Relaxed surfaces of OCa2N3Mg2Al (P3m1)

Miller indices refer to the conventional cell with roughly a = 3.4 Å, c = 11.6 Å. A slab's termination, or an adsorbate's site, needn't be the most stable one. Unless it was free, the lattice is the bulk crystal's, which may come from another functional.

A (0001) slab (1 Al, 2 Ca, 2 Mg, 3 N and 1 O atoms), relaxed in r2SCAN with the first 2 atoms held:
9
Lattice="3.4008 0 0 -1.7004 2.9452 0 0 0 24.3788" pbc="T T F"
O 0 0 11.412
Ca 0 1.963 12.525
Mg 0 0 7.702
N 0 1.963 8.361
Ca 1.7 0.982 9.945
N 1.7 0.982 14.189
Mg 0 0 14.744
Al 1.7 0.982 16.718
N 0 0 16.837

A (11-20) slab (7 Al, 14 Ca, 14 Mg, 21 N and 7 O atoms), relaxed in r2SCAN:
63
Lattice="5.8904 0 0 0 11.5566 0 0 0 25.2225" pbc="T T F"
Ca 1.94 1.152 7.34
N 3.758 3.362 7.408
Mg 5.753 3.573 7.36
O 0.099 0.03 7.518
Ca 4.003 9.778 7.492
N 2.14 8.457 7.621
Mg 0.374 7.496 7.757
Al 3.923 5.172 7.883
N 5.728 5.546 7.851
O 2.956 0.028 8.965
Ca 4.949 1.142 9.03
Ca 1.054 9.962 9.046
N 0.873 2.989 9.063
Mg 2.839 3.306 9.178
N 5.003 8.517 9.153
Al 0.889 5.092 9.312
Mg 3.016 7.65 9.292
N 2.824 5.459 9.401
Ca 1.996 1.026 10.836
O 5.876 0.029 10.857
N 3.842 2.982 10.89
Mg 5.825 3.236 10.869
Mg 0.074 7.661 10.921
N 2.026 8.54 10.929
Ca 4.015 9.891 10.902
Al 3.865 5.033 10.98
N 5.828 5.38 10.983
Ca 4.932 1.087 12.611
N 0.902 2.952 12.611
Mg 2.867 3.233 12.611
Al 0.916 5.019 12.611
N 2.879 5.385 12.611
Mg 2.975 7.65 12.611
N 4.957 8.502 12.611
Ca 1.049 9.896 12.611
O 2.95 11.534 12.611
Al 3.865 5.033 14.242
N 5.828 5.38 14.24
N 3.842 2.982 14.333
Mg 0.074 7.661 14.301
N 2.026 8.54 14.294
Ca 4.015 9.891 14.32
O 5.876 0.029 14.365
Ca 1.996 1.026 14.387
Mg 5.825 3.236 14.354
N 2.824 5.459 15.822
Al 0.889 5.092 15.911
Mg 3.016 7.65 15.93
Mg 2.839 3.306 16.045
N 5.003 8.517 16.07
Ca 4.949 1.142 16.193
N 0.873 2.989 16.159
Ca 1.054 9.962 16.177
O 2.956 0.028 16.258
Al 3.923 5.172 17.34
N 5.728 5.546 17.372
Mg 0.374 7.496 17.465
N 2.14 8.457 17.602
O 0.099 0.03 17.705
Ca 4.003 9.778 17.73
N 3.758 3.362 17.815
Ca 1.94 1.152 17.882
Mg 5.753 3.573 17.862

A (01-13) slab (5 Al, 10 Ca, 10 Mg, 15 N and 5 O atoms), relaxed in r2SCAN with the first 18 atoms held:
45
Lattice="3.4008 0 0 -1.7004 14.5472 0 0 0 26.2339" pbc="T T F"
N 1.7 5.4 11.107
O 1.7 1.787 11.397
Mg 1.7 11.446 11.428
Ca 0 3.268 11.501
Ca 1.7 14.41 11.633
Mg 0 6.234 11.705
N 0 12.713 11.695
Al 0 8.833 12.189
N 1.7 9.7 12.762
N 0 7.189 13.447
O 0 3.576 13.737
Ca 1.7 5.057 13.841
Mg 0 13.235 13.767
Ca 1.7 1.652 13.973
Mg 1.7 8.023 14.044
N 1.7 14.502 14.035
Al 1.7 10.622 14.529
N 0 11.489 15.102
Al 0 5.387 7.927
N 1.7 6.152 8.198
N 0 3.663 8.661
Ca 1.7 1.413 8.988
O 1.7 14.499 9.129
Mg 0 9.808 9.291
Ca 0 12.702 9.251
Mg 1.7 4.323 9.418
N 1.7 10.889 9.382
Al 1.7 7.063 9.884
N 0 7.931 10.409
N 1.7 9.025 15.812
O 1.7 5.435 16.074
Mg 0 0.517 16.183
Ca 0 3.53 16.254
Ca 0 6.94 16.266
N 1.7 1.79 16.383
Mg 0 9.898 16.519
Al 0 12.632 16.609
N 1.7 13.133 17.157
Mg 1.7 2.488 18.366
O 0 7.199 18.526
N 0 10.584 18.458
N 0 3.685 18.605
Mg 1.7 11.678 18.593
Ca 1.7 5.313 18.732
Ca 1.7 8.73 18.754

A (01-12) slab (4 Al, 8 Ca, 8 Mg, 12 N and 4 O atoms), relaxed in r2SCAN with the first 16 atoms held:
36
Lattice="3.4008 0 0 0 12.9712 0 0 0 24.8486" pbc="T T F"
Al 0 5.448 10.412
N 0 9.353 10.625
Ca 1.7 11.034 10.871
O 0 12.969 10.986
N 1.7 6.198 11.132
Ca 1.7 1.436 11.355
N 0 3.604 11.352
Mg 1.7 4.317 12.091
Mg 0 9.493 12.758
Al 1.7 6.786 13.036
N 1.7 10.691 13.249
Ca 0 12.372 13.495
O 1.7 1.336 13.61
N 0 7.535 13.756
Ca 0 2.774 13.979
N 1.7 4.941 13.976
Mg 0 6.949 7.748
N 1.7 7.985 8.041
Al 1.7 4.116 8.08
Ca 0 9.793 8.226
O 1.7 11.571 8.427
N 0 4.91 8.53
Ca 0 0.063 8.556
N 1.7 2.342 8.615
Mg 0 2.868 9.493
Mg 1.7 8.177 10.181
Mg 0 5.674 14.828
Al 0 8.352 15.462
Mg 1.7 10.855 15.509
N 0 12.14 15.801
Ca 1.7 0.755 16.142
N 1.7 8.76 16.07
O 0 2.668 16.26
Ca 1.7 4.117 16.763
N 0 6.021 16.847
Mg 1.7 7.059 17.212
